Relaxed structures: Tl2SnF2Cl4

Biaxial strain was applied to Tl2SnF2Cl4 in the (001) plane. Positive strain is tensile. Indices refer to the conventional cell of the ordered crystal (C2/m). The atoms and the rest of the lattice relaxed, so that the only stress is the imposed one.

Tl2SnF2Cl4 (C2/m), relaxed in rev-vdW-DF2 (VASP):
{"group": "C2/m", "cell": {"a": 9.148, "b": 9.965, "c": 6.685, "beta": 132.78}, "sites": [["Cl", "4h", 0, 0.2531, 0.5], ["Cl", "4i", 0.1965, 0.5, 0.9909], ["F", "4i", 0.2396, 0, 0.4093], ["Sn", "2d", 0, 0.5, 0.5], ["Tl", "4g", 0, 0.2134, 0]]}

Tl2SnF2Cl4 (C2/m), -2% biaxial strain in the (001) plane, relaxed in r2SCAN+rVV10 (VASP):
{"group": "C2/m", "cell": {"a": 8.833, "b": 9.653, "c": 6.664, "beta": 131.3}, "sites": [["Cl", "4h", 0, 0.248, 0.5], ["Cl", "4i", 0.1928, 0.5, 0.9803], ["F", "4i", 0.2373, 0, 0.4147], ["Sn", "2d", 0, 0.5, 0.5], ["Tl", "4g", 0, 0.2121, 0]]}

Tl2SnF2Cl4 (C2/m), -2% biaxial strain in the (001) plane, relaxed in rev-vdW-DF2 (VASP):
{"group": "C2/m", "cell": {"a": 8.965, "b": 9.766, "c": 6.712, "beta": 131.62}, "sites": [["Cl", "4h", 0, 0.2488, 0.5], ["Cl", "4i", 0.1942, 0.5, 0.9828], ["F", "4i", 0.2377, 0, 0.4142], ["Sn", "2d", 0, 0.5, 0.5], ["Tl", "4g", 0, 0.2138, 0]]}

Tl2SnF2Cl4 (C2/m), -1% biaxial strain in the (001) plane, relaxed in r2SCAN+rVV10 (VASP):
{"group": "C2/m", "cell": {"a": 8.923, "b": 9.751, "c": 6.651, "beta": 131.87}, "sites": [["Cl", "4h", 0, 0.2502, 0.5], ["Cl", "4i", 0.1945, 0.5, 0.9844], ["F", "4i", 0.2386, 0, 0.4131], ["Sn", "2d", 0, 0.5, 0.5], ["Tl", "4g", 0, 0.2121, 0]]}

Tl2SnF2Cl4 (C2/m), -1% biaxial strain in the (001) plane, relaxed in rev-vdW-DF2 (VASP):
{"group": "C2/m", "cell": {"a": 9.056, "b": 9.866, "c": 6.699, "beta": 132.2}, "sites": [["Cl", "4h", 0, 0.2509, 0.5], ["Cl", "4i", 0.1955, 0.5, 0.9868], ["F", "4i", 0.2387, 0, 0.412], ["Sn", "2d", 0, 0.5, 0.5], ["Tl", "4g", 0, 0.2137, 0]]}

Tl2SnF2Cl4 (C2/m), +1% biaxial strain in the (001) plane, relaxed in r2SCAN+rVV10 (VASP):
{"group": "C2/m", "cell": {"a": 9.102, "b": 9.948, "c": 6.627, "beta": 133.03}, "sites": [["Cl", "4h", 0, 0.2545, 0.5], ["Cl", "4i", 0.1971, 0.5, 0.9927], ["F", "4i", 0.2403, 0, 0.4078], ["Sn", "2d", 0, 0.5, 0.5], ["Tl", "4g", 0, 0.2114, 0]]}

Tl2SnF2Cl4 (C2/m), +1% biaxial strain in the (001) plane, relaxed in rev-vdW-DF2 (VASP):
{"group": "C2/m", "cell": {"a": 9.237, "b": 10.065, "c": 6.671, "beta": 133.36}, "sites": [["Cl", "4h", 0, 0.2551, 0.5], ["Cl", "4i", 0.1974, 0.5, 0.9952], ["F", "4i", 0.2402, 0, 0.4062], ["Sn", "2d", 0, 0.5, 0.5], ["Tl", "4g", 0, 0.2131, 0]]}

Tl2SnF2Cl4 (C2/m), +2% biaxial strain in the (001) plane, relaxed in r2SCAN+rVV10 (VASP):
{"group": "C2/m", "cell": {"a": 9.192, "b": 10.047, "c": 6.614, "beta": 133.62}, "sites": [["Cl", "4h", 0, 0.2566, 0.5], ["Cl", "4i", 0.1984, 0.5, 0.9973], ["F", "4i", 0.2411, 0, 0.4053], ["Sn", "2d", 0, 0.5, 0.5], ["Tl", "4g", 0, 0.2112, 0]]}

Tl2SnF2Cl4 (C2/m), +2% biaxial strain in the (001) plane, relaxed in rev-vdW-DF2 (VASP):
{"group": "C2/m", "cell": {"a": 9.329, "b": 10.165, "c": 6.656, "beta": 133.95}, "sites": [["Cl", "4h", 0, 0.2572, 0.5], ["Cl", "4i", 0.1982, 0.5, 0.9998], ["F", "4i", 0.2406, 0, 0.4028], ["Sn", "2d", 0, 0.5, 0.5], ["Tl", "4g", 0, 0.2127, 0]]}

Tl2SnF2Cl4 (C2/m), +2% biaxial strain in the (001) plane, other dimensions held, relaxed in r2SCAN+rVV10 (VASP):
{"group": "C2/m", "cell": {"a": 9.194, "b": 10.047, "c": 6.7, "beta": 133.02}, "sites": [["Cl", "4h", 0, 0.2565, 0.5], ["Cl", "4i", 0.1927, 0.5, 0.987], ["F", "4i", 0.2408, 0, 0.4035], ["Sn", "2d", 0, 0.5, 0.5], ["Tl", "4g", 0, 0.21, 0]]}

Tl2SnF2Cl4 (C2/m), +2% biaxial strain in the (001) plane, other dimensions held, relaxed in rev-vdW-DF2 (VASP):
{"group": "C2/m", "cell": {"a": 9.33, "b": 10.165, "c": 6.747, "beta": 133.35}, "sites": [["Cl", "4h", 0, 0.2572, 0.5], ["Cl", "4i", 0.1922, 0.5, 0.989], ["F", "4i", 0.2401, 0, 0.4007], ["Sn", "2d", 0, 0.5, 0.5], ["Tl", "4g", 0, 0.2115, 0]]}
